Relaxed structures: AuPb2 with In on 5 of 16 Pb sites

The cell and atoms relaxed within their starting symmetry. The learned potential PET-MAD chose the sites of any additives.

The crystal (Au8In5Pb11), relaxed in r2SCAN:
{"group": "Cm", "cell": {"a": 15.299, "b": 10.318, "c": 10.076, "beta": 130.79}, "sites": [["Au", "4b", 0.1236, 0.2528, 0.9096], ["Au", "4b", 0.1278, 0.2596, 0.3433], ["Au", "4b", 0.3724, 0.2806, 0.6294], ["Au", "4b", 0.3758, 0.263, 0.1249], ["In", "2a", 0.2343, 0.5, 0.5688], ["In", "4b", 0.2603, 0.3535, 0.2568], ["In", "4b", 0.4951, 0.3523, 0.9988], ["Pb", "2a", 0.009, 0, 0.346], ["Pb", "2a", 0.0151, 0, 0.6731], ["Pb", "2a", 0.2421, 0.5, 0.8932], ["Pb", "2a", 0.2552, 0, 0.4213], ["Pb", "2a", 0.2555, 0, 0.0993], ["Pb", "2a", 0.4893, 0, 0.144], ["Pb", "2a", 0.4928, 0, 0.8276], ["Pb", "4b", 0.0001, 0.3338, 0.5022], ["Pb", "4b", 0.2482, 0.1654, 0.7483]]}
